Relaxed structures: CuZn(110) on ZnO(10−10) (wurtzite structure)

The metal film is strained to fit the substrate, and the learned potential PET-MAD placed it. DFT then relaxed the substrate's upper half and the film's two nearest planes, with the rest of the film rigid.

The strained film alone (28 Cu and 28 Zn atoms), relaxed in r2SCAN+rVV10:
56
Lattice="0 5.1955 0 -16.1258 0 0 0 0 25.9787" pbc="T T F"
Zn -4.834 0.519 14.094
Zn -11.76 1.263 14.089
Zn -2.537 2.003 14.091
Zn -9.454 2.747 14.091
Zn -0.256 3.483 14.099
Zn -7.152 4.223 14.087
Zn -14.057 4.96 14.106
Cu -9.453 0.143 14.225
Cu -0.233 0.88 14.23
Cu -7.132 1.635 14.226
Cu -14.065 2.372 14.23
Cu -4.851 3.115 14.225
Cu -11.757 3.865 14.216
Cu -2.563 4.598 14.216
Cu -6.256 0.17 16.249
Zn -1.643 0.517 16.271
Cu -13.164 0.914 16.264
Zn -8.546 1.265 16.272
Cu -3.952 1.654 16.26
Zn -15.464 2.003 16.279
Cu -10.861 2.386 16.272
Zn -6.245 2.754 16.279
Cu -1.655 3.128 16.282
Zn -13.157 3.49 16.278
Cu -8.56 3.88 16.274
Zn -3.947 4.234 16.282
Cu -15.474 4.613 16.275
Zn -10.854 4.973 16.273
Cu -9.42 0.078 18.374
Zn -4.813 0.449 18.374
Cu -0.206 0.82 18.374
Zn -11.724 1.191 18.374
Cu -7.117 1.562 18.374
Zn -2.509 1.933 18.374
Cu -14.028 2.304 18.374
Zn -9.42 2.676 18.374
Cu -4.813 3.047 18.374
Zn -0.206 3.418 18.374
Cu -11.724 3.789 18.374
Zn -7.117 4.16 18.374
Cu -2.509 4.531 18.374
Zn -14.028 4.902 18.374
Zn -1.357 0.078 20.429
Cu -12.876 0.449 20.429
Zn -8.268 0.82 20.429
Cu -3.661 1.191 20.429
Zn -15.18 1.562 20.429
Cu -10.572 1.933 20.429
Zn -5.965 2.304 20.429
Cu -1.357 2.676 20.429
Zn -12.876 3.047 20.429
Cu -8.268 3.418 20.429
Zn -3.661 3.789 20.429
Cu -15.18 4.16 20.429
Zn -10.572 4.531 20.429
Cu -5.965 4.902 20.429

The substrate's slab alone (30 O and 30 Zn atoms), relaxed in r2SCAN+rVV10:
60
Lattice="0 5.1955 0 -16.1258 0 0 0 0 25.9787" pbc="T T F"
O -12.9 1.986 5.5
O -9.675 1.986 5.5
O -6.45 1.986 5.5
O -3.225 1.986 5.5
O 0 1.986 5.5
Zn -12.903 0.167 5.771
Zn -9.678 0.167 5.771
Zn -6.453 0.167 5.771
Zn -3.228 0.167 5.771
Zn -0.003 0.167 5.771
Zn -14.512 2.583 6.318
Zn -11.287 2.583 6.318
Zn -8.062 2.583 6.318
Zn -4.837 2.583 6.318
Zn -1.612 2.583 6.318
O -14.516 4.55 6.381
O -11.291 4.55 6.381
O -8.066 4.55 6.381
O -4.84 4.55 6.381
O -1.615 4.55 6.381
Zn -14.513 0.002 8.28
Zn -11.288 0.002 8.28
Zn -8.063 0.002 8.28
Zn -4.838 0.002 8.28
Zn -1.613 0.002 8.28
O -14.513 1.973 8.28
O -11.288 1.973 8.28
O -8.063 1.973 8.28
O -4.838 1.973 8.28
O -1.613 1.973 8.28
Zn -12.902 2.618 9.129
Zn -9.677 2.618 9.129
Zn -6.452 2.618 9.129
Zn -3.226 2.618 9.129
Zn -0.001 2.618 9.129
O -12.901 4.583 9.18
O -9.676 4.583 9.18
O -6.451 4.583 9.18
O -3.226 4.583 9.18
O -0.001 4.583 9.18
O -12.901 1.987 11.044
O -9.675 1.987 11.044
O -6.45 1.987 11.044
O -3.225 1.987 11.044
O 0 1.987 11.044
Zn -12.901 0.02 11.136
Zn -9.676 0.02 11.136
Zn -6.451 0.02 11.136
Zn -3.226 0.02 11.136
Zn -0.001 0.02 11.136
Zn -14.513 2.797 11.659
Zn -11.288 2.797 11.659
Zn -8.063 2.797 11.659
Zn -4.838 2.797 11.659
Zn -1.613 2.797 11.659
O -14.514 4.617 11.955
O -11.289 4.617 11.955
O -8.064 4.617 11.955
O -4.838 4.617 11.955
O -1.613 4.617 11.955

The strained film alone (28 Cu and 28 Zn atoms), relaxed in r2SCAN+rVV10:
56
Lattice="0 5.1955 0 -16.1258 0 0 0 0 25.9787" pbc="T T F"
Zn -4.348 0.708 14.034
Zn -11.259 1.45 14.034
Zn -2.045 2.192 14.034
Zn -8.956 2.935 14.034
Zn -15.867 3.677 14.034
Zn -6.652 4.419 14.034
Zn -13.563 5.161 14.034
Cu -8.956 0.337 14.178
Cu -15.867 1.079 14.178
Cu -6.652 1.821 14.178
Cu -13.563 2.563 14.178
Cu -4.349 3.306 14.178
Cu -11.26 4.048 14.178
Cu -2.045 4.79 14.178
Zn -0.897 0.343 16.244
Cu -12.416 0.715 16.216
Zn -7.809 1.086 16.244
Cu -3.201 1.457 16.216
Zn -14.72 1.828 16.244
Cu -10.112 2.199 16.216
Zn -5.505 2.57 16.244
Cu -0.897 2.941 16.216
Zn -12.416 3.312 16.244
Cu -7.809 3.684 16.216
Zn -3.201 4.054 16.244
Cu -14.72 4.426 16.216
Zn -10.112 4.797 16.244
Cu -5.505 5.168 16.216
Cu -8.958 0.341 18.353
Zn -4.351 0.712 18.353
Cu -15.869 1.083 18.353
Zn -11.262 1.454 18.353
Cu -6.654 1.825 18.353
Zn -2.047 2.196 18.353
Cu -13.565 2.567 18.353
Zn -8.958 2.938 18.353
Cu -4.351 3.309 18.353
Zn -15.869 3.68 18.353
Cu -11.262 4.051 18.353
Zn -6.654 4.423 18.353
Cu -2.047 4.794 18.353
Zn -13.565 5.165 18.353
Zn -0.895 0.34 20.408
Cu -12.414 0.712 20.408
Zn -7.806 1.083 20.408
Cu -3.199 1.454 20.408
Zn -14.717 1.825 20.408
Cu -10.11 2.196 20.408
Zn -5.502 2.567 20.408
Cu -0.895 2.938 20.408
Zn -12.414 3.309 20.408
Cu -7.806 3.68 20.408
Zn -3.199 4.051 20.408
Cu -14.717 4.423 20.408
Zn -10.11 4.794 20.408
Cu -5.502 5.165 20.408
